Relaxed structures: I-42d CdSnAs2(100) on Pm-3m BaSnO3(110)

1 cell of CdSnAs2(100) on 3 of BaSnO3(110), with [010] along [1-10]; the film is strained by +3.2% and −4.7% in the plane and +1.1% along its normal. The learned potential PET-MAD placed the film on the substrate, for up to three pairs of terminations. DFT then relaxed up to 6 Å on each side of the interface, with the rest of the substrate held and the rest of the film rigid, and the same atoms of each slab alone.

The interface (32 As, 21 Ba, 16 Cd, 63 O and 37 Sn atoms), relaxed in r2SCAN+rVV10:
169
Lattice="0 5.8312 0 -12.3698 0 0 0 0 60.48" pbc="T T F"
O -10.307 4.471 7.514
O -6.184 4.471 7.514
O -2.061 4.471 7.514
Ba -8.245 5.684 8.522
Ba -4.122 5.684 8.522
Ba 0.001 5.684 8.522
O -8.245 2.621 8.666
O -4.122 2.621 8.666
O 0.001 2.621 8.666
Sn -10.307 2.974 8.763
Sn -6.183 2.974 8.763
Sn -2.06 2.974 8.763
O -10.308 1.304 9.961
O -6.185 1.304 9.961
O -2.061 1.304 9.961
O -10.312 4.23 10.334
O -6.188 4.23 10.334
O -2.065 4.23 10.334
O -8.247 0.017 11.593
O -4.124 0.017 11.593
O -0.001 0.017 11.593
Ba -8.249 2.889 11.643
Ba -4.126 2.889 11.643
Ba -0.003 2.889 11.643
Sn -10.309 5.826 11.597
Sn -6.185 5.826 11.597
Sn -2.062 5.826 11.597
O -10.308 1.458 13.066
O -6.185 1.458 13.066
O -2.062 1.458 13.066
O -10.308 4.373 13.066
O -6.185 4.373 13.066
O -2.062 4.373 13.066
Ba -8.246 0 14.524
Ba -4.123 0 14.524
Ba 0 0 14.524
Sn -10.308 2.916 14.524
O -8.246 2.916 14.524
Sn -6.185 2.916 14.524
O -4.123 2.916 14.524
Sn -2.062 2.916 14.524
O 0 2.916 14.524
O -10.308 1.458 15.981
O -6.185 1.458 15.981
O -2.062 1.458 15.981
O -10.308 4.373 15.981
O -6.185 4.373 15.981
O -2.062 4.373 15.981
Sn -10.308 0 17.439
O -8.246 0 17.439
Sn -6.185 0 17.439
O -4.123 0 17.439
Sn -2.062 0 17.439
O 0 0 17.439
Ba -8.246 2.916 17.439
Ba -4.123 2.916 17.439
Ba 0 2.916 17.439
O -10.308 1.458 18.897
O -6.185 1.458 18.897
O -2.062 1.458 18.897
O -10.308 4.373 18.897
O -6.185 4.373 18.897
O -2.062 4.373 18.897
Ba -8.246 0 20.355
Ba -4.123 0 20.355
Ba 0 0 20.355
Sn -10.308 2.916 20.355
O -8.246 2.916 20.355
Sn -6.185 2.916 20.355
O -4.123 2.916 20.355
Sn -2.062 2.916 20.355
O 0 2.916 20.355
O -10.308 1.458 21.813
O -6.185 1.458 21.813
O -2.062 1.458 21.813
O -10.308 4.373 21.813
O -6.185 4.373 21.813
O -2.062 4.373 21.813
Ba -0.007 2.891 23.241
O -12.359 0.038 23.268
Sn -10.309 0 23.264
Ba -8.221 2.893 23.281
Ba -4.141 2.9 23.267
O -8.261 5.828 23.284
Sn -6.209 5.817 23.265
O -4.119 5.788 23.253
Sn -2.041 5.818 23.264
O -10.365 4.311 24.629
O -6.254 4.311 24.706
O -1.927 4.363 24.743
O -6.184 1.415 24.767
O -2.079 1.4 24.767
O -10.279 1.336 24.882
Ba -4.227 0.006 25.968
Sn -10.314 2.986 26.127
O -4.052 2.985 26.069
O -12.339 2.62 26.186
O -8.293 2.791 26.186
Sn -2.036 2.909 26.19
Ba -12.363 5.748 26.23
Ba -8.209 5.777 26.248
Sn -6.187 2.949 26.3
O -10.344 4.452 27.476
O -6.113 4.66 27.497
O -1.651 4.198 27.734
As -5.64 1.643 28.567
As -2.673 5.432 28.623
Sn -4.997 4.137 29.227
Cd -9.873 4.367 29.587
Sn -7.788 0.664 29.855
Cd -1.417 0.919 30.547
As -2.916 2.846 31.179
As -8.907 2.558 31.254
As -11.811 5.303 31.259
As -5.868 5.435 31.31
Sn -10.406 1.058 32.8
Cd -4.149 1.099 32.75
Cd -7.314 3.896 32.847
Sn -1.161 3.892 32.776
As -11.938 2.501 34.299
As -5.752 2.501 34.385
As -8.867 5.403 34.351
As -2.639 5.429 34.35
Sn -7.319 1.04 35.887
Cd -1.086 1.056 35.905
Cd -10.419 3.943 35.905
Sn -4.186 3.963 35.888
As -8.823 2.514 37.446
As -2.682 2.487 37.447
As -5.753 5.416 37.395
As -11.937 5.417 37.48
Sn -10.371 1.048 38.983
Cd -4.234 1.027 39
Cd -7.271 3.972 39.001
Sn -1.134 3.955 38.982
As -11.938 2.501 40.49
As -8.867 5.403 40.542
As -2.639 5.429 40.541
As -5.752 2.501 40.576
Sn -7.319 1.04 42.078
Cd -1.086 1.056 42.096
Cd -10.419 3.943 42.096
Sn -4.186 3.963 42.079
As -8.823 2.514 43.637
As -2.682 2.487 43.638
As -5.753 5.416 43.586
As -11.937 5.417 43.672
Sn -10.371 1.048 45.175
Cd -4.234 1.027 45.191
Cd -7.271 3.972 45.192
Sn -1.134 3.955 45.173
As -11.938 2.501 46.682
As -8.867 5.403 46.733
As -2.639 5.429 46.733
As -5.752 2.501 46.767
Cd -1.155 1.152 48.204
Sn -7.255 0.996 48.282
Cd -10.369 3.887 48.287
Sn -4.196 3.922 48.322
As -11.954 5.513 49.604
As -8.828 2.369 49.819
As -2.495 2.659 49.877
As -5.748 5.38 49.96
Cd -3.433 0.482 50.946
Cd -7.933 4.364 51.207
Sn -10.608 1.125 51.304
Sn -1.18 4.468 51.373
As -11.549 3.233 52.822
As -9.812 4.987 52.953

The strained slab of I-42d CdSnAs2(100) alone (32 As, 16 Cd and 16 Sn atoms), relaxed in r2SCAN+rVV10:
64
Lattice="0 5.8312 0 -12.3698 0 0 0 0 38.4" pbc="T T F"
As -3.639 5.729 6.798
As -5.375 1.666 6.927
Sn -7.374 0.445 8.39
Cd -1.763 0.519 8.533
Sn -4.433 3.763 8.454
Cd -9.602 4.435 8.749
As -11.938 5.351 9.762
As -8.719 2.25 9.856
As -2.644 2.522 9.932
As -5.79 5.19 10.146
Sn -10.408 0.976 11.41
Cd -4.186 0.985 11.445
Sn -1.055 3.903 11.442
Cd -7.388 3.735 11.545
As -11.944 2.397 12.958
As -5.758 2.398 13.044
As -8.873 5.299 13.01
As -2.644 5.326 13.009
Sn -7.324 0.936 14.546
Sn -4.192 3.859 14.547
Cd -1.092 0.953 14.564
Cd -10.425 3.839 14.563
As -8.829 2.41 16.105
As -2.688 2.384 16.105
As -11.943 5.313 16.139
As -5.759 5.312 16.054
Sn -10.377 0.944 17.642
Sn -1.139 3.851 17.641
Cd -4.24 0.924 17.659
Cd -7.277 3.868 17.66
As -11.944 2.397 19.149
As -5.758 2.398 19.235
As -8.873 5.299 19.201
As -2.644 5.326 19.2
Sn -7.324 0.936 20.737
Sn -4.192 3.859 20.738
Cd -1.092 0.953 20.755
Cd -10.425 3.839 20.755
As -5.759 5.312 22.245
As -8.829 2.41 22.296
As -2.688 2.384 22.297
As -11.943 5.313 22.33
Sn -10.377 0.944 23.833
Sn -1.139 3.851 23.832
Cd -4.24 0.924 23.85
Cd -7.277 3.868 23.851
As -11.944 2.397 25.34
As -5.758 2.398 25.426
As -8.873 5.299 25.392
As -2.644 5.326 25.392
Sn -7.261 0.893 26.941
Cd -1.161 1.048 26.862
Cd -10.374 3.783 26.946
Sn -4.202 3.818 26.98
As -11.959 5.41 28.263
As -8.834 2.265 28.478
As -2.501 2.556 28.536
As -5.754 5.276 28.619
Cd -3.439 0.378 29.605
Cd -7.939 4.26 29.866
Sn -10.614 1.022 29.962
Sn -1.185 4.365 30.031
As -11.555 3.129 31.481
As -9.818 4.884 31.612
